Relaxed structures from a DFT study of Sn on Ga's site at the threading screw (c-type) dislocation in GaN (P63mc)

They can include metastable forms and reference structures, such as a clean host or a free molecule. Learned potentials proposed many of the starting structures, and made any amorphous part.

The defect in the dipole's cell (Ga335N336Sn, charge -1), relaxed in r2SCAN:
672
Lattice="17.5781 -19.2567 2.5678 20.6375 19.2567 -2.5087 0 0 10.3674" pbc="T T T"
N 15.39 13.308 -1.394
N 16.967 10.542 -1.339
N 23.317 10.557 -1.3
N 24.906 13.318 -1.287
N 20.143 10.551 -1.241
N 18.561 13.311 -1.188
N 21.736 13.317 -1.158
N 23.317 16.084 -0.986
Ga 13.747 8.715 -0.919
Ga 26.525 8.709 -0.881
N 20.154 16.075 -0.944
Ga 15.348 11.464 -0.802
Ga 15.338 5.961 -0.658
Ga 24.919 5.973 -0.674
Ga 16.939 8.711 -0.683
Ga 23.331 8.719 -0.664
Ga 24.932 11.463 -0.727
Ga 20.135 8.716 -0.596
Ga 18.541 11.46 -0.618
Ga 21.738 11.464 -0.594
Ga 16.951 14.209 -0.573
Ga 18.534 5.968 -0.509
Ga 21.728 5.973 -0.512
Ga 20.143 14.207 -0.457
Ga 23.335 14.213 -0.505
Ga 16.939 3.22 -0.327
Ga 20.127 3.227 -0.28
Ga 23.311 3.232 -0.348
N 4.264 3.245 -0.248
Ga 18.565 16.956 -0.237
Ga 21.734 16.96 -0.22
Ga 12.192 0.464 0.023
Ga 15.367 0.47 -0.008
Ga 18.539 0.472 0.001
Ga 21.696 0.48 0.004
Ga 24.835 0.486 -0.017
N 32.777 3.152 0.045
N 7.503 3.237 0.059
N 9.268 0.392 0.234
Ga 2.649 2.289 0.236
Ga 23.344 -2.265 0.366
Ga 5.84 2.289 0.355
Ga 34.458 2.258 0.402
Ga 13.815 -2.287 0.482
N 31.219 5.932 0.492
N 9.055 5.962 0.501
Ga 26.494 -2.228 0.584
Ga 31.171 2.113 0.737
N 29.541 3.146 0.689
N 10.619 8.72 0.693
N 29.658 8.714 0.744
Ga 24.958 -5.019 0.773
N 8.951 -3.157 0.78
N 10.739 3.225 0.808
N 7.435 -5.939 0.925
Ga 12.238 -5.034 0.911
Ga 10.633 -2.25 0.941
Ga 9.055 2.39 0.874
Ga 7.399 5.04 0.873
Ga 32.856 4.971 0.862
N 28.063 5.95 0.939
N 12.218 5.959 0.971
N 13.788 8.716 1.037
Ga 10.648 -7.787 1.147
Ga 26.565 -7.768 1.074
N 31.463 -3.169 1.129
Ga 8.987 7.792 1.147
N 26.488 8.722 1.075
Ga 28.142 -4.981 1.179
N 15.387 11.461 1.151
N 24.905 11.489 1.228
N 5.828 -3.174 1.321
N 26.425 3.236 1.346
Ga 29.696 4.964 1.329
N 15.362 5.934 1.299
N 24.877 5.975 1.279
N 16.958 8.7 1.271
N 23.306 8.727 1.289
N 18.554 11.47 1.336
Ga 29.738 -7.766 1.439
Ga 9.065 -4.997 1.367
Sn 29.77 -1.952 1.439
N 13.789 3.147 1.439
Ga 10.583 5.035 1.391
N 18.538 5.943 1.446
N 21.713 5.955 1.442
N 20.132 8.712 1.357
N 21.727 11.481 1.359
N 16.981 14.233 1.38
Ga 7.481 -7.788 1.504
N 34.574 -3.178 1.521
Ga 12.161 7.802 1.535
N 20.147 14.236 1.497
N 23.319 14.247 1.45
N 27.623 0.462 1.609
N 16.952 3.175 1.63
N 23.286 3.194 1.606
Ga 28.117 7.78 1.553
Ga 13.751 10.557 1.642
Ga 31.339 -5.021 1.678
N 7.175 -0.379 1.665
N 20.122 3.188 1.675
Ga 26.527 10.551 1.722
N 18.567 16.995 1.717
N 21.733 16.999 1.735
Ga 5.885 -5.042 1.79
N 4.193 -0.396 1.81
Ga 26.504 5.071 1.823
Ga 15.341 7.796 1.838
Ga 15.362 13.282 1.834
Ga 7.408 -2.26 1.893
N 1.081 -0.415 1.857
N 33.131 -0.364 1.854
N 36.185 -0.418 1.922
N 15.389 0.4 1.947
N 24.768 0.409 1.933
Ga 28.007 2.224 1.874
Ga 13.745 5.038 1.869
Ga 24.922 7.813 1.852
Ga 16.946 10.541 1.891
Ga 23.334 10.558 1.93
Ga 24.937 13.308 1.942
N 12.24 0.296 1.978
N 18.54 0.423 1.956
N 21.677 0.429 1.958
Ga 18.538 7.799 1.997
Ga 21.733 7.807 2.002
Ga 20.139 10.55 1.989
Ga 18.546 13.292 2.041
N 30.171 -0.09 2.099
Ga 12.224 2.225 2.056
Ga 16.939 5.05 2.097
Ga 23.324 5.061 2.08
Ga 21.74 13.3 2.072
Ga 4.268 -2.286 2.193
Ga 32.991 -2.257 2.155
N 2.646 2.352 2.192
Ga 20.132 5.056 2.16
Ga 23.338 16.051 2.242
N 15.411 -16.034 2.319
N 18.629 -16.021 2.257
N 16.992 -2.339 2.276
N 20.171 -2.331 2.255
N 23.355 -2.337 2.326
Ga 8.812 0.346 2.308
Ga 15.367 2.293 2.318
Ga 24.903 2.305 2.251
N 5.821 2.38 2.304
Ga 20.143 16.04 2.285
N 13.823 -2.363 2.434
Ga 18.542 2.304 2.394
Ga 21.721 2.31 2.386
N 34.504 2.36 2.364
N 17.009 -13.293 2.511
N 20.221 -13.284 2.514
N 18.595 -5.079 2.482
N 21.788 -5.075 2.526
N 18.608 -10.553 2.61
N 17.002 -7.822 2.633
N 20.203 -7.814 2.616
N 15.406 -5.088 2.585
N 26.57 -2.346 2.56
Ga 2.64 0.463 2.595
Ga 5.737 0.474 2.588
N 13.786 -13.315 2.67
N 23.432 -13.283 2.691
N 15.399 -10.565 2.692
N 21.815 -10.547 2.684
N 24.983 -5.064 2.727
Ga 16.974 -0.454 2.698
Ga 20.123 -0.448 2.698
Ga 23.253 -0.443 2.718
Ga 26.398 -0.409 2.704
Ga 34.646 0.461 2.703
Ga 37.733 0.458 2.676
N 31.321 2.457 2.695
Ga 17.031 -16.973 2.81
N 13.805 -7.829 2.8
N 23.404 -7.806 2.751
Ga 13.831 -0.46 2.753
Ga 31.74 0.588 2.818
N 8.972 2.273 2.829
N 7.43 5.066 2.826
N 32.875 5.11 2.816
N 12.195 -10.559 2.92
N 25.017 -10.543 2.914
N 12.226 -5.099 2.863
N 10.676 -2.425 2.901
N 26.597 -7.789 3.03
Ga 18.59 -3.208 2.974
Ga 21.765 -3.201 3.006
Ga 4.221 3.217 2.979
Ga 15.421 -14.234 3.137
Ga 18.616 -14.221 3.065
Ga 21.802 -14.217 3.149
N 10.608 -7.785 3.105
N 28.182 -5.042 3.132
Ga 15.428 -3.217 3.066
Ga 10.715 -0.539 3.111
N 9.034 7.778 3.106
Ga 17.016 -11.477 3.244
Ga 20.203 -11.466 3.243
Ga 17.014 -5.97 3.204
Ga 20.191 -5.959 3.18
Ga 24.953 -3.174 3.166
Ga 15.423 -8.733 3.347
Ga 18.607 -8.718 3.259
Ga 21.791 -8.708 3.322
Ga 23.371 -5.947 3.305
N 9.012 -5 3.328
Ga 7.388 3.186 3.272
Ga 32.934 3.246 3.256
N 29.645 5.015 3.288
Ga 13.822 -11.493 3.397
Ga 23.387 -11.462 3.402
N 29.782 -7.774 3.396
Ga 13.845 -5.987 3.387
Ga 12.296 -3.249 3.366
N 10.629 4.98 3.353
Ga 24.971 -8.702 3.533
N 7.437 -7.766 3.461
N 29.855 -2.439 3.484
N 12.203 7.765 3.493
N 28.072 7.78 3.511
Ga 12.234 -8.727 3.577
Ga 26.542 -5.938 3.594
N 31.408 -5.053 3.627
N 13.788 10.543 3.599
Ga 10.645 -11.503 3.692
Ga 10.653 -5.949 3.731
N 5.852 -4.988 3.748
Ga 28.141 -3.202 3.691
Ga 8.983 5.937 3.726
Ga 31.293 5.928 3.714
N 26.492 10.553 3.677
N 27.97 2.278 3.819
N 13.791 4.994 3.827
N 26.455 5.053 3.78
N 15.372 7.775 3.794
N 24.892 7.804 3.807
N 16.964 10.545 3.844
N 15.381 13.315 3.786
Ga 9.064 -8.716 3.908
Ga 28.148 -8.694 3.863
N 7.436 -2.176 3.853
Ga 29.671 3.169 3.868
Ga 10.573 8.716 3.92
N 20.14 10.554 3.942
N 23.315 10.561 3.884
N 24.904 13.32 3.898
Ga 29.737 -5.936 4.021
Ga 9.082 -3.176 3.985
Ga 29.813 -0.53 3.982
N 12.239 2.181 4.001
Ga 10.566 3.147 4.001
N 23.297 5.04 4.035
N 18.548 7.786 3.95
N 21.721 7.796 3.955
Ga 29.704 8.701 3.971
N 18.554 13.315 3.995
N 21.731 13.321 4.027
N 4.269 -2.236 4.149
N 32.991 -2.247 4.102
N 16.958 5.019 4.052
N 20.129 5.031 4.114
Ga 7.482 -5.945 4.152
N 24.863 2.28 4.212
Ga 12.153 5.945 4.199
Ga 28.117 5.945 4.167
N 20.135 16.081 4.24
N 23.309 16.087 4.199
N 15.372 2.251 4.272
N 18.542 2.267 4.349
N 21.71 2.275 4.342
Ga 13.748 8.715 4.265
Ga 26.526 8.711 4.301
Ga 31.363 -3.252 4.368
Ga 15.345 11.468 4.379
Ga 5.907 -3.185 4.546
N 2.674 0.503 4.547
N 5.865 0.537 4.52
Ga 15.339 5.96 4.526
Ga 24.918 5.982 4.511
Ga 16.938 8.712 4.5
Ga 23.329 8.723 4.52
Ga 24.932 11.465 4.456
N 37.718 0.496 4.629
Ga 26.499 3.251 4.556
Ga 20.134 8.718 4.587
Ga 18.539 11.462 4.565
Ga 21.735 11.467 4.59
Ga 16.942 14.212 4.608
Ga 34.53 -3.221 4.741
N 13.765 -0.511 4.709
N 16.956 -0.493 4.653
N 20.127 -0.486 4.651
N 23.274 -0.487 4.671
N 26.379 -0.484 4.677
N 34.561 0.491 4.658
Ga 13.737 3.208 4.662
Ga 18.535 5.969 4.675
Ga 21.728 5.975 4.671
Ga 20.137 14.21 4.727
Ga 23.332 14.215 4.679
N 17.046 -16.912 4.767
N 31.406 0.476 4.758
Ga 23.318 3.236 4.829
N 18.579 -3.232 4.929
Ga 7.516 -0.408 4.906
Ga 28.008 0.494 4.852
N 4.267 3.245 4.936
Ga 16.942 3.219 4.857
Ga 20.132 3.226 4.903
Ga 18.536 16.954 4.949
N 18.622 -14.17 5.02
N 15.379 -3.238 5.022
N 21.778 -3.229 4.962
Ga 4.279 -0.453 5.046
Ga 21.722 16.961 4.965
N 15.427 -14.169 5.092
N 21.814 -14.163 5.103
N 20.198 -5.968 5.134
N 24.989 -3.223 5.128
Ga 1.09 -0.464 5.091
Ga 32.962 -0.493 5.132
N 10.465 -0.408 5.09
Ga 24.854 0.512 5.145
N 17.013 -11.439 5.197
N 20.214 -11.435 5.196
N 18.607 -8.705 5.212
N 16.995 -5.972 5.158
Ga 36.136 -0.475 5.162
Ga 12.193 0.465 5.207
Ga 15.37 0.47 5.177
Ga 18.545 0.473 5.187
Ga 21.71 0.483 5.193
N 7.505 3.237 5.243
N 32.861 3.234 5.214
N 15.403 -8.707 5.3
N 21.811 -8.703 5.276
N 13.789 -5.972 5.343
N 23.406 -5.964 5.261
N 12.161 -3.214 5.33
N 13.814 -11.436 5.351
N 23.415 -11.443 5.356
N 9.267 0.391 5.42
Ga 2.654 2.29 5.421
Ga 15.46 -16.045 5.546
Ga 18.63 -16.044 5.486
N 12.197 -8.713 5.533
N 25.015 -8.709 5.49
Ga 16.991 -2.286 5.505
Ga 20.174 -2.28 5.483
Ga 5.842 2.289 5.539
N 10.61 -11.475 5.65
N 26.612 -5.948 5.554
Ga 23.358 -2.264 5.552
Ga 34.492 2.272 5.587
Ga 17.028 -13.297 5.741
Ga 20.206 -13.291 5.744
N 10.589 -5.947 5.691
Ga 18.599 -5.037 5.712
N 28.242 -3.164 5.65
Ga 13.816 -2.287 5.666
N 31.24 5.949 5.676
N 9.056 5.961 5.685
Ga 18.611 -10.543 5.841
N 28.198 -8.713 5.821
Ga 20.199 -7.788 5.846
Ga 15.417 -5.044 5.815
Ga 21.784 -5.029 5.757
Ga 26.542 -2.237 5.757
Ga 31.297 2.24 5.844
N 29.608 3.185 5.833
Ga 13.851 -13.291 5.895
Ga 23.385 -13.294 5.918
Ga 15.428 -10.547 5.921
Ga 21.796 -10.539 5.914
N 9.021 -8.713 5.865
Ga 17.014 -7.794 5.863
N 10.62 8.718 5.877
N 29.659 8.715 5.928
Ga 13.828 -7.801 6.03
Ga 23.385 -7.781 5.98
N 29.788 -5.937 5.979
Ga 24.966 -5.011 5.956
N 8.95 -3.155 5.964
N 10.74 3.224 5.992
Ga 12.237 -10.558 6.146
Ga 24.981 -10.543 6.142
N 7.434 -5.937 6.109
Ga 12.239 -5.032 6.095
Ga 10.633 -2.249 6.125
Ga 9.056 2.389 6.058
Ga 7.401 5.04 6.057
Ga 32.887 5.012 6.06
N 28.074 5.943 6.125
N 12.22 5.957 6.155
N 13.79 8.711 6.221
Ga 10.649 -7.785 6.331
Ga 26.564 -7.768 6.257
N 31.379 -3.144 6.312
Ga 8.988 7.792 6.331
N 26.49 8.717 6.258
N 15.393 11.451 6.334
Ga 28.141 -4.982 6.355
N 24.906 11.487 6.412
N 5.824 -3.173 6.505
N 26.483 3.166 6.514
Ga 29.719 4.981 6.51
N 15.365 5.931 6.483
N 24.899 5.949 6.466
N 16.961 8.695 6.454
N 20.137 8.707 6.541
N 23.314 8.716 6.474
N 18.558 11.465 6.519
N 21.731 11.476 6.543
Ga 29.737 -7.769 6.623
Ga 9.065 -4.996 6.551
N 13.793 3.146 6.623
Ga 10.583 5.034 6.574
N 18.543 5.939 6.63
N 21.722 5.947 6.626
N 16.99 14.225 6.563
N 23.321 14.246 6.634
Ga 7.481 -7.785 6.688
N 34.539 -3.171 6.698
Ga 29.725 -2.185 6.689
Ga 12.162 7.801 6.718
Ga 28.118 7.777 6.736
N 20.152 14.233 6.68
Ga 31.324 -5.013 6.847
N 16.959 3.173 6.814
N 23.318 3.18 6.789
Ga 13.755 10.552 6.826
N 7.172 -0.378 6.85
N 28.206 0.346 6.85
N 20.137 3.182 6.859
Ga 26.528 10.548 6.905
N 18.575 16.992 6.901
N 21.736 16.999 6.918
Ga 5.884 -5.041 6.974
N 1.053 -0.414 7.044
N 4.183 -0.395 6.995
Ga 28.124 2.281 7.011
Ga 26.528 5.037 7.003
Ga 15.343 7.793 7.022
Ga 24.931 7.798 7.036
Ga 15.375 13.267 7.019
Ga 7.405 -2.259 7.077
N 32.94 -0.389 7.083
N 36.11 -0.416 7.114
N 15.398 0.399 7.132
N 18.564 0.421 7.141
N 21.742 0.426 7.146
N 24.933 0.411 7.101
Ga 13.747 5.037 7.053
Ga 16.951 10.535 7.074
Ga 23.338 10.551 7.114
Ga 24.938 13.306 7.125
N 29.494 -0.286 7.234
N 12.244 0.295 7.162
Ga 12.226 2.224 7.24
Ga 18.541 7.795 7.18
Ga 21.737 7.801 7.186
Ga 20.143 10.545 7.173
Ga 18.553 13.287 7.224
Ga 32.924 -2.297 7.335
Ga 16.943 5.048 7.281
Ga 20.138 5.052 7.344
Ga 23.333 5.052 7.265
Ga 21.744 13.296 7.256
N 18.637 -16.018 7.441
Ga 4.263 -2.285 7.377
N 20.187 -2.329 7.438
N 2.638 2.351 7.377
Ga 23.34 16.05 7.426
N 15.434 -16.022 7.502
N 17 -2.338 7.459
N 23.389 -2.329 7.509
Ga 8.81 0.346 7.493
Ga 15.371 2.293 7.502
Ga 24.933 2.306 7.458
N 34.467 2.342 7.544
N 5.818 2.38 7.488
Ga 20.15 16.039 7.468
N 13.827 -2.362 7.617
Ga 18.551 2.303 7.578
Ga 21.739 2.308 7.573
N 17.018 -13.287 7.695
N 20.225 -13.281 7.698
N 18.601 -5.074 7.666
N 21.797 -5.067 7.711
N 26.628 -2.375 7.725
N 18.612 -10.549 7.794
N 17.006 -7.817 7.816
N 20.207 -7.809 7.8
N 15.409 -5.085 7.768
Ga 2.624 0.462 7.779
Ga 5.731 0.474 7.772
N 31.251 2.401 7.833
N 13.807 -13.29 7.854
N 23.434 -13.283 7.876
N 15.408 -10.555 7.876
N 21.818 -10.544 7.868
N 23.408 -7.801 7.935
N 24.996 -5.055 7.911
Ga 13.836 -0.46 7.937
Ga 16.988 -0.454 7.881
Ga 20.159 -0.446 7.879
Ga 23.344 -0.435 7.898
Ga 26.535 -0.445 7.867
Ga 34.529 0.445 7.884
Ga 31.411 0.528 7.868
Ga 37.688 0.453 7.858
Ga 17.043 -16.971 7.996
N 13.808 -7.825 7.984
N 12.228 -5.098 8.047
N 8.97 2.274 8.013
N 7.429 5.067 8.01
N 32.854 5.058 8.017
N 12.201 -10.55 8.104
N 25.018 -10.542 8.098
N 10.678 -2.424 8.084
N 26.599 -7.789 8.214
Ga 15.432 -3.215 8.25
Ga 18.6 -3.204 8.158
Ga 21.784 -3.191 8.189
Ga 4.216 3.215 8.162
Ga 15.432 -14.226 8.323
Ga 18.621 -14.219 8.25
Ga 21.804 -14.216 8.333
N 10.609 -7.783 8.288
N 28.197 -5.056 8.317
Ga 10.716 -0.538 8.293
N 9.034 7.779 8.29
Ga 17.02 -11.473 8.428
Ga 20.206 -11.464 8.427
Ga 18.61 -8.714 8.442
Ga 17.018 -5.966 8.388
Ga 20.198 -5.953 8.363
Ga 24.983 -3.164 8.354
Ga 15.428 -8.727 8.531
Ga 21.794 -8.705 8.505
Ga 23.38 -5.94 8.487
N 9.012 -5 8.512
Ga 12.298 -3.248 8.55
Ga 7.385 3.186 8.456
Ga 32.872 3.174 8.452
N 10.628 4.98 8.536
N 29.632 4.995 8.478
Ga 13.832 -11.478 8.583
Ga 23.388 -11.46 8.586
N 7.437 -7.767 8.645
N 29.785 -7.782 8.581
Ga 13.847 -5.984 8.57
Ga 24.973 -8.701 8.717
N 29.93 -2.473 8.654
N 12.203 7.766 8.677
N 28.069 7.775 8.694
Ga 12.236 -8.721 8.761
Ga 26.55 -5.937 8.778
N 31.423 -5.08 8.8
Ga 28.174 -3.212 8.84
N 13.789 10.545 8.783
Ga 10.651 -11.491 8.876
Ga 10.654 -5.948 8.915
N 5.853 -4.988 8.932
Ga 8.982 5.938 8.91
Ga 31.282 5.913 8.902
N 26.492 10.55 8.861
Ga 28.149 -8.696 9.047
N 7.437 -2.176 9.036
N 27.941 2.22 8.964
N 13.79 4.995 9.01
N 26.455 5.027 8.957
N 15.372 7.775 8.978
N 24.894 7.795 8.989
Ga 9.064 -8.715 9.092
Ga 29.614 3.164 9.105
N 18.548 7.785 9.134
N 21.722 7.793 9.139
Ga 10.573 8.717 9.104
Ga 29.748 -5.946 9.205
Ga 9.083 -3.175 9.168
Ga 29.669 -0.654 9.244
N 12.237 2.181 9.184
Ga 10.565 3.147 9.184
N 16.956 5.019 9.235
N 23.295 5.034 9.218
Ga 29.702 8.696 9.155
Ga 7.483 -5.945 9.336
N 33.02 -2.273 9.279
N 4.271 -2.236 9.333
N 20.128 5.031 9.297
N 24.853 2.264 9.408
Ga 12.152 5.945 9.382
Ga 28.106 5.942 9.352
Ga 31.416 -3.294 9.547
N 15.369 2.251 9.455
N 18.538 2.268 9.532
N 21.702 2.274 9.525
Ga 5.908 -3.185 9.73
N 2.671 0.503 9.729
N 5.865 0.538 9.703
N 26.273 -0.577 9.772
N 16.951 -0.494 9.834
N 20.115 -0.489 9.83
N 23.25 -0.492 9.841
N 31.312 0.352 9.802
N 34.542 0.487 9.823
N 37.711 0.494 9.808
Ga 13.735 3.208 9.846
Ga 26.497 3.227 9.766
Ga 34.548 -3.229 9.931
N 13.763 -0.512 9.892
N 17.028 -16.917 9.952
N 18.574 -3.234 10.112
N 21.769 -3.233 10.143
Ga 7.516 -0.407 10.088
N 18.616 -14.174 10.204
N 15.377 -3.24 10.206
Ga 4.278 -0.452 10.228
Ga 27.863 0.435 10.156
N 15.416 -14.183 10.277
N 21.811 -14.164 10.287
N 16.993 -5.975 10.342
N 20.195 -5.97 10.317
N 24.968 -3.238 10.313
Ga 1.086 -0.463 10.271
Ga 32.933 -0.493 10.262
Ga 36.123 -0.472 10.336
N 10.465 -0.408 10.272
N 17.009 -11.446 10.381
N 20.211 -11.438 10.379
N 18.604 -8.708 10.395
N 23.401 -5.97 10.443
N 13.805 -11.455 10.538
N 23.415 -11.443 10.54
N 15.4 -8.715 10.485
N 21.809 -8.706 10.459
N 13.788 -5.975 10.527
N 12.16 -3.216 10.513
Ga 15.43 -16.063 10.73
Ga 18.618 -16.05 10.67
N 12.196 -8.719 10.718
N 25.015 -8.708 10.674
N 26.614 -5.943 10.739
Ga 16.989 -2.287 10.688
Ga 20.168 -2.281 10.666
N 10.606 -11.487 10.834
N 28.201 -3.156 10.809
Ga 17.018 -13.306 10.924
Ga 20.202 -13.295 10.927
N 10.589 -5.949 10.874
Ga 18.596 -5.04 10.896
Ga 21.78 -5.032 10.939
Ga 18.607 -10.548 11.024
N 9.021 -8.717 11.049
N 28.199 -8.71 11.005
Ga 17.011 -7.799 11.047
Ga 20.197 -7.79 11.03
Ga 15.415 -5.046 10.999
Ga 13.833 -13.317 11.082
Ga 23.383 -13.295 11.102
Ga 15.421 -10.558 11.106
Ga 21.793 -10.541 11.097
Ga 13.826 -7.805 11.214
Ga 23.382 -7.785 11.164
N 29.793 -5.926 11.166
Ga 12.233 -10.566 11.331
Ga 24.98 -10.543 11.326
